Relaxed point defects in MgCd4Se5 (I-4)

Each is one defect in a periodic cell, named by the atoms that it adds and removes. Nearby atoms may have rearranged, and its site needn't be the most stable one. Unless it was free, the lattice is the bulk crystal's, which may come from another functional.

One interstitial H atom (Cd20HMg5Se25, charge +1), loosely relaxed in r2SCAN+rVV10:
51
Lattice="0 9.5887 0 -9.5887 0 0 -4.7944 4.7944 15.1634" pbc="T T T"
Se -9.743 5.097 1.284
Se -7.685 0.89 1.432
Se -1.889 8.666 1.453
Se -3.857 2.916 1.567
Se -5.701 6.647 1.555
H -9.252 3.981 2.135
Mg -4.769 4.787 3.017
Cd -6.691 8.583 3.019
Cd -2.885 10.528 3.011
Cd -1.033 6.864 3.165
Cd -8.347 2.328 3.461
Se -6.625 3.896 4.545
Se -2.94 5.719 4.527
Se -10.577 1.844 4.643
Se -8.635 7.742 4.61
Se -4.804 9.598 4.554
Cd -11.512 3.865 6.108
Cd -7.687 5.776 6.107
Cd -3.853 7.662 6.09
Mg -9.612 9.563 6.127
Cd -5.716 11.523 6.125
Se -7.716 10.526 7.526
Se -3.841 2.929 7.65
Se -9.585 4.793 7.612
Se -5.735 6.667 7.629
Se -11.483 8.638 7.556
Mg -4.799 4.802 9.097
Cd -10.553 6.729 9.127
Cd -6.734 8.63 9.087
Cd -12.447 10.545 9.104
Cd -8.619 12.434 9.117
Se -6.663 3.864 10.558
Se -12.521 5.731 10.562
Se -4.802 9.592 10.605
Se -8.651 7.717 10.657
Se -10.527 11.467 10.656
Cd -11.525 3.845 12.097
Cd -7.658 5.747 12.101
Cd -3.841 7.661 12.104
Mg -9.597 9.59 12.094
Cd -5.751 11.527 12.108
Se -9.593 4.799 13.629
Se -11.454 8.634 13.576
Se -7.739 10.55 13.558
Se -5.717 6.652 13.671
Se -13.46 12.538 13.672
Cd -6.859 8.567 15.017
Cd -12.321 10.611 15.035
Cd -10.513 6.736 15.144
Cd -8.637 12.461 15.139
Mg -4.817 4.792 15.155

One interstitial H atom (Cd20HMg5Se25, atomic moments summing to 0.6 μB), relaxed in r2SCAN+rVV10:
51
Lattice="0 9.5887 0 -9.5887 0 0 -4.7944 4.7944 15.1634" pbc="T T T"
Mg -0.028 0.036 0.023
Cd -5.779 1.972 0.017
Cd -1.948 3.876 0.005
Cd -7.674 5.786 0.007
Cd -3.85 7.696 0.028
Se -7.743 0.976 1.48
Se -9.608 4.839 1.528
Se -1.896 8.694 1.5
Se -3.88 2.956 1.561
Se -5.747 6.703 1.576
Cd -8.652 2.905 3.049
Mg -4.829 4.811 3.031
Cd -6.776 8.656 3.029
Cd -2.895 1 3.055
Cd -1 6.758 3.072
Se -6.695 3.904 4.517
Se -2.947 5.694 4.509
Se -4.869 9.663 4.549
Se -10.541 1.917 4.608
Se -8.676 7.736 4.615
H -2.028 8.62 5.097
Cd -3.719 7.758 5.999
Cd -5.811 1.987 6.107
Cd -1.93 3.854 6.107
Cd -7.619 5.816 6.088
Mg -9.676 9.59 6.063
Se -7.774 10.542 7.529
Se -3.889 2.962 7.646
Se -9.57 4.839 7.594
Se -5.643 6.753 7.575
Se -11.453 8.711 7.698
Cd -8.633 2.884 9.111
Mg -4.8 4.868 9.086
Cd -6.721 8.659 9.05
Cd -10.528 6.708 9.182
Cd -2.913 10.646 9.182
Se -6.671 3.918 10.555
Se -12.53 5.755 10.602
Se -4.842 9.627 10.646
Se -8.625 7.76 10.67
Se -10.522 11.516 10.695
Cd -7.658 5.789 12.142
Mg -9.59 9.621 12.136
Cd -5.789 11.583 12.148
Cd -11.543 3.87 12.17
Cd -3.849 7.697 12.156
Se -11.468 8.698 13.604
Se -7.736 10.568 13.618
Se -9.596 4.838 13.663
Se -5.738 6.704 13.714
Se -13.481 12.546 13.716

One interstitial H atom (Cd40HMg10Se50, charge -1), relaxed in r2SCAN+rVV10:
101
Lattice="-9.5887 -9.5887 -6.0654 -14.3831 4.7944 -3.0327 9.5887 0 -12.1308" pbc="T T T"
Se -12.533 -3.858 -19.748
Cd -5.803 -7.622 -18.189
Cd -11.569 -5.778 -18.196
Cd -7.678 -3.797 -18.188
Mg -9.417 -0.331 -17.848
Se -9.609 -4.843 -16.711
Se -5.677 -2.98 -16.656
Se -11.673 -0.841 -16.721
Se -7.667 1.175 -16.726
Se -3.885 -6.691 -16.62
H -8.727 -1.719 -16.602
Cd -10.312 -2.664 -15.36
Cd -7.118 -1.09 -15.447
Cd 0.859 -6.734 -15.183
Cd -2.887 -8.635 -15.128
Cd -8.647 -6.725 -15.148
Mg -14.334 -4.786 -15.148
Mg -4.792 -4.813 -15.143
Cd -0.99 -2.865 -15.149
Cd -2.973 0.905 -15.13
Mg -4.814 4.786 -15.145
Se -12.384 -3.8 -13.824
Se -5.001 -0.102 -13.785
Se -16.219 -5.718 -13.672
Se -6.685 -5.723 -13.678
Se -2.936 -3.865 -13.665
Se -0.974 -7.726 -13.558
Se 0.889 -1.828 -13.6
Se -0.998 1.857 -13.624
Se -6.662 3.872 -13.638
Se -8.678 -1.866 -13.415
Cd -11.553 -5.685 -12.19
Cd -13.362 -1.987 -12.183
Cd -3.909 -1.881 -12.182
Cd -5.761 1.839 -12.178
Cd -5.785 -7.648 -12.106
Cd -1.946 -5.745 -12.099
Cd -7.649 -3.86 -12.061
Cd -17.229 -3.832 -12.116
Cd 1.831 -3.764 -12.076
Cd 5.718 -1.824 -12.069
Mg -9.618 0.038 -12.053
Mg -0.042 0.03 -12.123
Se -1.928 -0.927 -10.683
Se -7.736 -8.666 -10.639
Se -13.444 -6.647 -10.588
Se -19.159 -4.818 -10.606
Se -9.62 -4.822 -10.591
Se -15.273 -2.917 -10.593
Se 3.839 -2.92 -10.554
Se -11.488 -0.936 -10.618
Se -7.714 0.943 -10.615
Se 1.847 0.926 -10.649
Se -3.915 2.884 -10.575
Se -3.883 -6.678 -10.545
Se -0.048 -4.787 -10.54
Se -5.708 -2.926 -10.534
Cd -8.66 -6.745 -9.064
Mg -14.406 -4.804 -9.104
Mg -4.803 -4.807 -9.069
Cd -20.16 -2.879 -9.106
Cd -10.532 -2.865 -9.071
Cd -1.025 -2.825 -9.073
Cd -16.292 -0.961 -9.134
Cd -6.745 -0.975 -9.077
Cd 2.833 -0.967 -9.091
Cd -2.893 0.948 -9.083
Cd -12.475 0.97 -9.085
Cd -8.601 2.885 -9.062
Se -16.288 -5.715 -7.639
Se -6.694 -5.731 -7.618
Se -12.53 -3.863 -7.646
Se -2.953 -3.851 -7.598
Se -18.231 -1.897 -7.614
Se -14.399 0.015 -7.56
Se 4.758 -0.005 -7.552
Se -10.555 -7.732 -7.512
Se -8.644 -1.909 -7.485
Se 0.898 -1.865 -7.525
Se -4.804 -0.044 -7.536
Se -10.512 1.862 -7.536
Se -0.961 1.887 -7.535
Cd -11.572 -5.753 -6.078
Cd -13.407 -1.93 -6.063
Mg -9.585 -0.008 -6.053
Mg -0.016 0.029 -6.073
Cd -15.29 2.03 -6.093
Cd -11.5 3.826 -6.065
Cd -7.591 -3.841 -5.98
Cd -3.915 -1.993 -5.959
Cd -5.762 1.914 -6.041
Se -9.638 -4.779 -4.574
Se -11.467 -0.921 -4.586
Se -1.898 -0.891 -4.631
Se -7.7 0.873 -4.572
Se -13.417 2.942 -4.48
Se -5.653 -3.127 -4.341
Cd -6.701 -1.079 -3.052
Cd -2.885 0.97 -3.04
Cd -8.64 2.805 -3.02
Se -4.843 0.046 -1.525

One interstitial Cl atom (Cd20ClMg5Se25, charge +1), loosely relaxed in r2SCAN+rVV10:
51
Lattice="0 9.5887 0 -9.5887 0 0 -4.7944 4.7944 15.1634" pbc="T T T"
Cd -5.78 2.027 0.009
Cd -7.697 5.768 0
Cd -3.899 7.749 0.001
Se -7.807 1.03 1.358
Se -1.897 8.71 1.402
Se -3.864 2.96 1.535
Se -9.624 4.807 1.503
Se -5.792 6.751 1.538
Mg -4.819 4.85 2.933
Cd -0.972 6.794 2.949
Cd -6.916 8.714 2.922
Cd -2.837 0.994 2.978
Cd -8.648 2.891 3.034
Se -4.915 9.675 4.347
Se -6.672 3.95 4.432
Se -2.912 5.717 4.408
Se -10.473 1.775 4.56
Se -8.757 7.78 4.601
Cd -4.201 7.566 5.677
Cd -5.712 2.026 5.943
Cd -2.002 3.722 5.876
Cd -7.701 5.825 5.974
Mg -9.684 9.509 6.238
Cl -2.41 9.117 6.954
Se -9.568 4.581 7.373
Se -7.643 10.576 7.379
Se -3.855 2.945 7.583
Se -5.758 6.683 7.571
Cd -6.491 8.812 8.912
Mg -4.889 4.767 9.012
Cd -10.872 6.011 8.999
Se -10.104 8.445 9.03
Cd -8.562 12.371 9.03
Cd -12.361 10.72 9.192
Se -6.724 3.89 10.517
Se -4.707 9.701 10.591
Se -12.753 5.643 10.663
Se -8.389 8.04 10.68
Se -10.47 11.683 10.701
Cd -7.735 5.744 12.058
Cd -3.832 7.752 12.123
Cd -5.796 11.584 12.123
Mg -9.616 9.774 12.163
Cd -11.61 13.461 12.256
Se -9.635 4.902 13.628
Se -5.82 6.768 13.565
Se -11.461 8.725 13.558
Se -7.732 10.628 13.624
Se -13.536 12.527 13.732
Mg -4.887 4.901 15.065
Cd -6.763 8.69 15.129

One interstitial Cl atom (Cd20ClMg5Se25, atomic moments summing to 0.7 μB), loosely relaxed in r2SCAN+rVV10:
51
Lattice="0 9.5887 0 -9.5887 0 0 -4.7944 4.7944 15.1634" pbc="T T T"
Cd -5.739 1.954 0.02
Cd -3.817 7.652 0.012
Cd -1.932 3.861 0.074
Mg -9.564 9.588 0.055
Se -7.674 0.925 1.476
Se -9.55 4.818 1.526
Se -1.876 8.666 1.47
Se -3.88 2.949 1.586
Se -5.721 6.686 1.559
Cd -2.839 0.991 3.003
Cd -8.625 2.844 3.009
Mg -4.803 4.822 3.033
Cd -10.535 6.746 3.008
Cd -6.688 8.641 3.043
Se -2.894 5.733 4.446
Se -6.672 3.847 4.457
Se -8.669 7.76 4.545
Se -4.769 9.651 4.525
Se -10.517 1.902 4.579
Cd -7.679 5.766 5.943
Cd -1.942 3.863 6.033
Cd -3.786 7.684 5.97
Mg -9.586 9.612 6.027
Cd -5.739 1.975 6.064
Se -5.719 6.679 7.389
Se -9.569 4.797 7.528
Se -11.462 8.703 7.487
Se -7.693 10.496 7.477
Se -3.874 3.006 7.609
Cd -10.453 6.8 8.999
Cd -6.629 8.629 9.03
Cd -2.856 10.627 9.025
Cd -8.683 12.384 9.016
Mg -4.866 4.849 9.102
Se -12.292 5.678 10.517
Se -6.776 3.662 10.551
Cl -5.606 6.556 10.618
Se -8.66 7.771 10.641
Se -4.701 9.686 10.602
Se -10.532 11.453 10.638
Mg -9.567 9.616 12.123
Cd -7.628 5.724 12.166
Cd -13.379 7.677 12.2
Cd -5.748 11.484 12.171
Cd -11.485 13.375 12.164
Se -11.418 8.683 13.618
Se -7.715 10.507 13.635
Se -9.579 4.804 13.672
Se -13.45 12.532 13.704
Se -5.713 6.692 13.865
Cd -12.442 10.576 15.157

One interstitial Cl atom (Cd40ClMg10Se50, charge -1), relaxed in r2SCAN+rVV10:
101
Lattice="-9.5887 -9.5887 -6.0654 -14.3831 4.7944 -3.0327 9.5887 0 -12.1308" pbc="T T T"
Se -12.477 -3.874 -19.739
Cd -5.723 -7.66 -18.2
Cd -11.506 -5.767 -18.18
Cd -7.644 -3.793 -18.205
Se -0.004 -4.788 -16.656
Se -9.576 -4.75 -16.701
Se -11.466 -0.929 -16.722
Se -7.742 0.909 -16.688
Se -3.87 -6.659 -16.616
Se -5.707 -2.915 -16.631
Cd -2.828 -8.629 -15.202
Cd -8.582 -6.712 -15.238
Cd 0.971 -6.733 -15.167
Mg -14.384 -4.793 -15.165
Mg -4.8 -4.794 -15.159
Mg 4.788 -4.789 -15.156
Cd -6.723 -0.969 -15.161
Cd -2.855 0.968 -15.162
Cd -10.561 -2.856 -15.149
Cd -0.942 -2.85 -15.146
Mg -4.766 4.768 -15.125
Se -16.276 -5.719 -13.722
Se -6.659 -5.731 -13.694
Se -12.523 -3.851 -13.694
Se -2.908 -3.879 -13.712
Se -6.666 3.834 -13.702
Se -0.921 -7.712 -13.607
Se -8.661 -1.855 -13.613
Se 0.942 -1.868 -13.589
Se -4.785 -0.01 -13.644
Se -0.922 1.866 -13.59
Cd -5.664 -7.666 -12.166
Cd -7.622 -3.8 -12.154
Cd -11.503 -5.761 -12.145
Cd -1.889 -5.738 -12.136
Cd -17.232 -3.837 -12.134
Cd 1.945 -3.829 -12.13
Cd -3.809 -1.956 -12.146
Cd -13.419 -1.928 -12.122
Cd 5.736 -1.932 -12.118
Mg -9.603 -0.003 -12.131
Mg 0.012 0.001 -12.122
Cd -5.785 1.913 -12.132
Se -7.482 -8.741 -10.656
Cl -10.517 -7.734 -10.658
Se -1.861 -0.961 -10.69
Se -11.49 -0.879 -10.656
Se -7.73 0.908 -10.659
Se 1.91 0.913 -10.693
Se -3.807 -6.661 -10.583
Se -13.592 -6.61 -10.565
Se -19.128 -4.809 -10.571
Se 0.016 -4.766 -10.595
Se -9.528 -4.653 -10.608
Se -15.325 -2.885 -10.565
Se -5.69 -2.915 -10.575
Se -3.9 2.936 -10.605
Se 3.85 -2.913 -10.547
Cd -2.901 0.944 -9.182
Cd -8.592 -6.774 -9.108
Mg -14.416 -4.758 -9.088
Mg -4.793 -4.817 -9.129
Cd -20.125 -2.863 -9.091
Cd -10.55 -2.803 -9.096
Cd -0.942 -2.829 -9.057
Cd -6.728 -0.977 -9.103
Cd 2.821 -0.963 -9.071
Cd -16.315 -0.921 -9.104
Cd -12.478 1.021 -9.108
Cd -8.641 2.858 -9.108
Se -0.942 1.898 -7.773
Se -2.932 -3.883 -7.676
Se -16.249 -5.709 -7.587
Se -6.645 -5.738 -7.631
Se -12.493 -3.877 -7.639
Se -14.357 -0.033 -7.576
Se -4.801 0.001 -7.588
Se 4.828 -0.022 -7.64
Se -8.643 -1.874 -7.517
Se -18.24 -1.843 -7.54
Se 0.889 -1.787 -7.476
Se -10.492 1.812 -7.545
Se -10.505 -7.735 -7.387
Cd -7.679 -3.869 -6.087
Cd -13.391 -1.96 -6.07
Cd -3.904 -2.003 -6.096
Cd -5.792 1.941 -6.072
Cd -11.522 -5.759 -6.046
Mg -9.581 -0.028 -6.049
Mg -0.071 0.122 -5.973
Cd -15.351 1.862 -6.027
Cd -11.438 3.765 -6.039
Se -1.972 -1.153 -4.591
Se -11.461 -0.935 -4.582
Se -7.732 0.919 -4.584
Se -5.781 -2.955 -4.498
Se -13.439 2.911 -4.51
Cd -6.725 -0.969 -3.042
Cd -2.858 0.94 -3.048
Cd -8.589 2.847 -2.994
Se -4.798 -0.012 -1.521

One interstitial N atom (Cd20Mg5NSe25, charge -3), loosely relaxed in r2SCAN+rVV10:
51
Lattice="0 9.5887 0 -9.5887 0 0 -4.7944 4.7944 15.1634" pbc="T T T"
Cd -1.956 3.87 0.071
Mg -9.545 9.554 0.105
Se -7.611 0.896 1.473
Se -9.543 4.827 1.538
Se -5.704 6.668 1.52
Se -1.881 8.622 1.505
Se -3.934 2.94 1.569
Cd -2.833 1.004 2.98
Cd -8.621 2.811 2.971
Mg -4.813 4.81 3.034
Cd -10.524 6.727 3.041
Cd -6.65 8.613 3.045
Se -6.658 3.769 4.439
Se -2.887 5.699 4.445
Se -8.643 7.738 4.548
Se -4.756 9.675 4.523
Se -10.502 1.883 4.587
Cd -7.627 5.71 5.944
Cd -3.786 7.685 5.974
Cd -1.971 3.832 6.111
Mg -9.521 9.598 6.07
Cd -5.73 11.54 6.198
Se -5.705 6.679 7.343
Se -9.512 4.732 7.501
Se -11.474 8.749 7.46
Se -7.591 10.279 7.553
Se -3.958 3.185 7.67
Cd -10.54 6.731 8.967
Cd -2.852 10.788 8.987
Cd -8.58 12.244 8.991
Cd -6.527 8.347 9.431
Mg -5.052 5.259 9.479
Se -12.257 5.549 10.482
Se -6.825 3.676 10.559
N -5.736 6.726 10.631
Se -8.932 7.857 10.627
Se -4.571 9.82 10.623
Se -10.491 11.479 10.634
Cd -7.348 6.025 11.882
Cd -4.119 7.429 11.88
Cd -5.719 11.549 12.131
Mg -9.736 9.607 12.167
Cd -11.339 13.434 12.171
Se -11.646 8.58 13.523
Se -9.37 4.896 13.573
Se -7.734 10.49 13.605
Se -13.385 12.571 13.719
Se -5.71 6.659 14.031
Cd -10.539 6.738 15.023
Cd -12.438 10.518 15.078
Cd -8.613 12.495 15.083

One interstitial N atom (Cd20Mg5NSe25, charge -1), loosely relaxed in r2SCAN+rVV10:
51
Lattice="0 9.5887 0 -9.5887 0 0 -4.7944 4.7944 15.1634" pbc="T T T"
Cd -5.779 1.973 0.021
Se -1.912 8.713 1.436
Se -7.767 0.994 1.47
Se -3.879 2.996 1.543
Se -9.624 4.867 1.479
Se -5.746 6.783 1.463
Cd -2.885 1.008 3.014
Cd -8.771 2.9 3.034
Mg -4.831 4.923 2.959
Cd -1.026 6.777 3.023
Cd -6.711 8.705 3.025
Se -6.802 4.061 4.325
Se -2.995 5.833 4.473
Se -8.697 7.809 4.518
Se -10.644 1.986 4.647
Se -4.844 9.762 4.568
Cd -5.649 2.338 5.959
Cd -7.759 5.846 6.035
Mg -9.582 9.685 6.016
Cd -3.921 7.777 6.051
Cd -2.313 3.847 6.178
N -4.216 3.526 7.146
Se -11.346 8.497 7.44
Se -7.653 10.627 7.369
Se -9.678 4.708 7.475
Se -5.815 6.767 7.578
Se -4.28 11.724 8.548
Mg -4.739 4.711 8.729
Cd -8.498 2.905 9.017
Cd -6.641 8.819 9.027
Cd -10.457 6.615 9.099
Cd -11.966 10.22 9.28
Se -12.548 5.682 10.418
Se -6.622 4.021 10.491
Se -8.618 7.797 10.582
Se -4.708 9.467 10.719
Se -10.258 11.504 10.76
Cd -5.709 11.586 11.94
Cd -11.565 3.84 12.011
Cd -7.692 5.811 12.055
Cd -13.422 7.483 12.156
Mg -9.502 9.56 12.193
Se -9.651 4.873 13.578
Se -11.471 8.659 13.566
Se -7.626 10.594 13.563
Se -13.466 12.54 13.629
Se -5.78 6.647 13.717
Mg -4.799 4.79 15.147
Cd -6.734 8.673 15.122
Cd -12.473 10.579 15.102
Cd -8.631 12.528 15.059

One interstitial N atom (Cd20Mg5NSe25, charge +1), relaxed in r2SCAN+rVV10:
51
Lattice="0 9.5887 0 -9.5887 0 0 -4.7944 4.7944 15.1634" pbc="T T T"
Cd -2.002 3.831 0.063
Se -7.722 0.99 1.345
Se -9.588 4.877 1.456
Se -5.693 6.649 1.483
Se -1.893 8.733 1.481
Se -3.913 2.76 1.567
Cd -7.183 8.401 2.621
Cd -8.479 2.986 2.895
Mg -4.871 4.687 2.909
Cd -10.535 6.796 3.01
Cd -2.701 1.016 3.158
Se -2.942 5.604 4.242
Se -10.336 2.127 4.491
Se -6.617 3.846 4.54
Se -8.692 7.851 4.602
Se -3.763 9.752 5.582
Cd -1.919 3.918 6.009
Cd -7.799 5.75 5.974
Cd -4.023 7.079 6.045
Mg -9.873 9.792 6.048
Cd -5.707 2.053 6.291
N -2.303 9.801 6.88
Se -11.31 7.94 7.188
Se -7.823 10.572 7.444
Se -9.677 4.916 7.621
Se -3.861 3.278 7.676
Se -5.969 6.683 7.657
Cd -2.906 10.714 8.873
Cd -8.665 2.925 9.045
Cd -6.786 8.778 9.05
Mg -4.915 4.966 9.211
Cd -10.554 6.704 9.434
Se -4.738 9.641 10.468
Se -10.559 11.42 10.535
Se -6.728 3.842 10.578
Se -12.603 5.758 10.699
Se -8.591 7.79 10.716
Cd -7.647 5.763 12.122
Cd -3.879 7.782 12.147
Mg -9.59 9.66 12.122
Cd -5.764 11.477 12.085
Cd -11.583 13.324 12.056
Se -9.618 4.73 13.527
Se -11.437 8.669 13.568
Se -7.707 10.522 13.615
Se -5.767 6.754 13.675
Se -13.511 12.528 13.667
Cd -10.512 6.668 15.023
Mg -4.859 4.856 15.087
Cd -12.458 10.562 15.06
Cd -8.579 12.506 15.116

One interstitial N atom (Cd20Mg5NSe25, charge +3), loosely relaxed in r2SCAN+rVV10:
51
Lattice="0 9.5887 0 -9.5887 0 0 -4.7944 4.7944 15.1634" pbc="T T T"
Cd -1.973 3.835 0.096
Se -7.789 0.797 1.385
Se -1.871 8.545 1.437
Se -5.806 6.787 1.452
Se -4.054 2.467 1.618
Se -9.61 4.788 1.613
Cd -8.719 2.692 2.837
N -4.802 3.601 2.808
Cd -6.661 8.696 3.02
Cd -10.42 6.779 3.109
Mg -4.578 5.558 3.184
Cd -2.643 10.232 3.225
Se -6.183 3.36 3.958
Se -10.44 1.902 4.623
Se -8.549 7.802 4.616
Se -4.698 9.453 4.601
Se -2.695 5.874 4.72
Cd -11.493 3.791 6.116
Mg -9.538 9.619 6.129
Cd -3.707 7.692 6.341
Cd -5.558 11.267 6.25
Cd -7.822 6.122 6.427
Se -7.667 10.574 7.554
Se -3.82 2.938 7.669
Se -9.585 4.738 7.656
Se -5.67 6.662 7.711
Se -11.347 8.732 7.67
Cd -6.712 8.659 9.142
Mg -4.801 4.754 9.186
Cd -10.581 6.683 9.184
Cd -12.419 10.583 9.206
Cd -8.547 12.451 9.21
Se -12.545 5.737 10.631
Se -8.658 7.735 10.636
Se -4.789 9.601 10.64
Se -6.632 3.846 10.67
Se -10.465 11.477 10.705
Cd -7.611 5.829 12.077
Mg -9.591 9.559 12.141
Cd -11.552 13.397 12.107
Cd -3.908 7.657 12.17
Cd -5.793 11.458 12.2
Se -9.548 4.793 13.547
Se -11.496 8.668 13.606
Se -7.75 10.45 13.68
Se -13.453 12.465 13.677
Se -5.789 6.699 13.783
Cd -10.824 6.557 14.911
Cd -12.542 10.506 15.144
Cd -8.658 12.472 15.075
Mg -4.877 14.303 15.061

One interstitial N atom (Cd20Mg5NSe25, atomic moments summing to 0.7 μB), loosely relaxed in r2SCAN+rVV10:
51
Lattice="0 9.5887 0 -9.5887 0 0 -4.7944 4.7944 15.1634" pbc="T T T"
Cd -1.953 3.888 0.003
Cd -7.674 5.799 0.001
Se -7.728 0.975 1.426
Se -1.885 8.695 1.427
Se -3.893 2.932 1.517
Se -9.621 4.882 1.516
Se -5.723 6.724 1.52
Cd -2.871 0.983 2.985
Cd -8.624 2.923 2.967
Mg -4.849 4.801 2.951
Cd -6.721 8.682 2.993
Cd -10.541 6.833 3.065
Se -2.966 5.714 4.385
Se -10.537 1.965 4.491
Se -6.716 3.957 4.473
Se -4.794 9.648 4.547
Se -8.652 7.884 4.576
Cd -4.127 7.525 5.931
Cd -5.775 2.032 6.025
Cd -1.987 3.86 5.997
Cd -7.821 5.833 6.004
Mg -9.663 9.797 6.111
Se -11.331 7.876 7.135
N -11.175 9.673 7.484
Se -7.67 10.558 7.51
Se -3.905 3.018 7.592
Se -9.62 4.704 7.57
Se -5.886 6.648 7.632
Cd -12.399 10.639 8.996
Mg -4.84 4.834 9.086
Cd -6.751 8.671 9.08
Cd -8.609 12.411 9.118
Cd -10.548 6.486 9.294
Se -4.743 9.622 10.511
Se -6.689 3.901 10.571
Se -8.691 7.749 10.641
Se -12.61 5.707 10.659
Se -10.53 11.5 10.677
Cd -7.653 5.806 12.121
Cd -3.858 7.743 12.138
Mg -9.612 9.622 12.123
Cd -5.739 11.527 12.066
Cd -11.548 13.405 12.174
Se -7.703 10.539 13.546
Se -9.588 4.824 13.615
Se -11.477 8.709 13.598
Se -5.741 6.735 13.686
Se -13.501 12.525 13.694
Mg -4.812 4.844 15.132
Cd -10.57 6.749 15.12
Cd -8.612 12.466 15.115

One interstitial N atom (Cd20Mg5NSe25, charge +2, atomic moments summing to 0.7 μB), loosely relaxed in r2SCAN+rVV10:
51
Lattice="0 9.5887 0 -9.5887 0 0 -4.7944 4.7944 15.1634" pbc="T T T"
Cd -2.037 3.797 0.12
Se -7.81 0.806 1.378
Se -5.819 6.795 1.459
Se -1.874 8.549 1.451
Se -4.056 2.465 1.624
Se -9.641 4.77 1.579
N -4.792 3.632 2.825
Cd -8.648 2.745 2.863
Cd -6.664 8.725 3.015
Cd -10.421 6.762 3.087
Mg -4.612 5.571 3.217
Cd -2.67 10.275 3.216
Se -6.206 3.432 4
Se -10.42 1.906 4.609
Se -8.554 7.798 4.61
Se -4.705 9.437 4.609
Se -2.688 5.864 4.718
Cd -11.495 3.777 6.109
Mg -9.537 9.631 6.116
Cd -5.578 11.341 6.164
Cd -3.708 7.69 6.322
Cd -7.813 6.125 6.421
Se -7.651 10.57 7.533
Se -3.822 2.924 7.67
Se -9.583 4.742 7.654
Se -5.663 6.649 7.718
Se -11.339 8.718 7.661
Cd -6.704 8.67 9.128
Mg -4.79 4.739 9.185
Cd -10.571 6.691 9.193
Cd -12.418 10.575 9.193
Cd -8.551 12.434 9.192
Se -12.539 5.729 10.632
Se -8.64 7.733 10.645
Se -4.781 9.584 10.644
Se -6.632 3.83 10.66
Se -10.466 11.46 10.699
Cd -7.61 5.809 12.083
Mg -9.589 9.559 12.147
Cd -11.537 13.388 12.113
Cd -3.898 7.649 12.187
Cd -5.794 11.441 12.202
Se -9.546 4.78 13.552
Se -11.489 8.663 13.607
Se -7.752 10.445 13.685
Se -13.456 12.46 13.671
Se -5.792 6.692 13.783
Cd -10.795 6.562 14.945
Cd -12.549 10.497 15.149
Cd -8.652 12.468 15.097
Mg -4.884 14.293 15.074

One interstitial Fe atom (Cd20FeMg5Se25, charge +2, atomic moments summing to 3.7 μB), relaxed in r2SCAN+rVV10:
51
Lattice="0 9.5887 0 -9.5887 0 0 -4.7944 4.7944 15.1634" pbc="T T T"
Mg -9.579 9.58 0.014
Se -7.683 0.925 1.473
Se -3.843 2.905 1.539
Se -9.581 4.783 1.544
Se -5.73 6.66 1.536
Se -1.89 8.643 1.468
Mg -4.785 4.785 2.911
Cd -2.827 0.978 2.984
Cd -8.663 2.808 2.971
Cd -10.497 6.761 2.967
Cd -6.743 8.585 2.984
Se -4.786 9.578 4.47
Se -10.487 1.844 4.587
Se -6.596 3.882 4.573
Se -2.977 5.685 4.577
Se -8.675 7.723 4.586
Cd -11.369 3.767 6.082
Fe -4.782 4.78 6.082
Cd -7.813 5.785 6.073
Cd -3.779 7.814 6.073
Mg -9.585 9.576 6.069
Cd -5.814 11.335 6.067
Se -3.909 2.958 7.577
Se -5.682 6.596 7.571
Se -11.432 8.669 7.561
Se -7.739 10.478 7.566
Se -9.587 4.779 7.67
Mg -4.793 4.781 9.24
Cd -10.576 6.731 9.16
Cd -6.764 8.66 9.182
Cd -12.403 10.481 9.183
Cd -8.596 12.417 9.162
Se -6.672 3.841 10.613
Se -12.502 5.723 10.611
Se -4.791 9.577 10.61
Se -8.652 7.678 10.673
Se -10.521 11.473 10.675
Mg -9.582 9.577 12.134
Cd -7.647 5.741 12.175
Cd -13.417 7.65 12.175
Cd -5.749 11.506 12.176
Cd -11.526 13.413 12.174
Se -11.453 8.655 13.6
Se -7.71 10.496 13.601
Se -9.586 4.783 13.658
Se -5.711 6.653 13.71
Se -13.456 12.5 13.714
Cd -10.538 6.727 15.141
Cd -6.711 8.614 15.139
Cd -12.452 10.536 15.138
Cd -8.625 12.428 15.137

One interstitial Fe atom (Cd20FeMg5Se25, charge +4, atomic moments summing to 3.7 μB), relaxed in r2SCAN+rVV10:
51
Lattice="0 9.5887 0 -9.5887 0 0 -4.7944 4.7944 15.1634" pbc="T T T"
Cd -7.648 5.735 0.025
Se -1.836 8.592 1.428
Se -7.695 0.914 1.505
Se -3.878 2.935 1.518
Se -9.623 4.776 1.507
Se -5.676 6.64 1.554
Cd -2.858 0.942 2.769
Cd -8.556 2.909 2.934
Cd -6.784 8.528 2.923
Mg -4.812 4.757 3.028
Cd -10.491 6.744 3.026
Se -2.899 5.72 4.426
Se -6.704 3.862 4.506
Se -8.598 7.693 4.599
Se -4.653 9.635 4.648
Se -10.652 1.794 4.68
Cd -11.431 4.024 6.049
Cd -5.966 1.958 6.075
Cd -7.645 5.75 6.076
Cd -3.883 7.444 6.078
Mg -9.434 9.532 6.087
Fe -2.89 10.535 6.08
Se -3.773 2.741 7.513
Se -11.53 8.762 7.475
Se -9.556 4.818 7.616
Se -7.719 10.497 7.636
Se -5.73 6.602 7.656
Mg -4.802 4.761 9.132
Cd -6.693 8.572 9.128
Cd -8.617 12.466 9.156
Cd -10.499 6.615 9.259
Cd -12.434 10.523 9.382
Se -6.642 3.838 10.581
Se -12.541 5.716 10.567
Se -8.655 7.745 10.665
Se -4.84 9.563 10.683
Se -10.48 11.511 10.722
Cd -7.652 5.762 12.112
Cd -11.543 3.861 12.179
Cd -13.426 7.636 12.186
Mg -9.601 9.595 12.177
Cd -5.749 11.545 12.199
Se -9.574 4.8 13.635
Se -11.474 8.639 13.614
Se -7.711 10.519 13.596
Se -5.736 6.646 13.689
Se -13.428 12.486 13.723
Cd -6.738 8.623 15.115
Cd -8.623 12.451 15.135
Mg -14.361 4.798 15.156
Cd -10.564 6.718 15.153
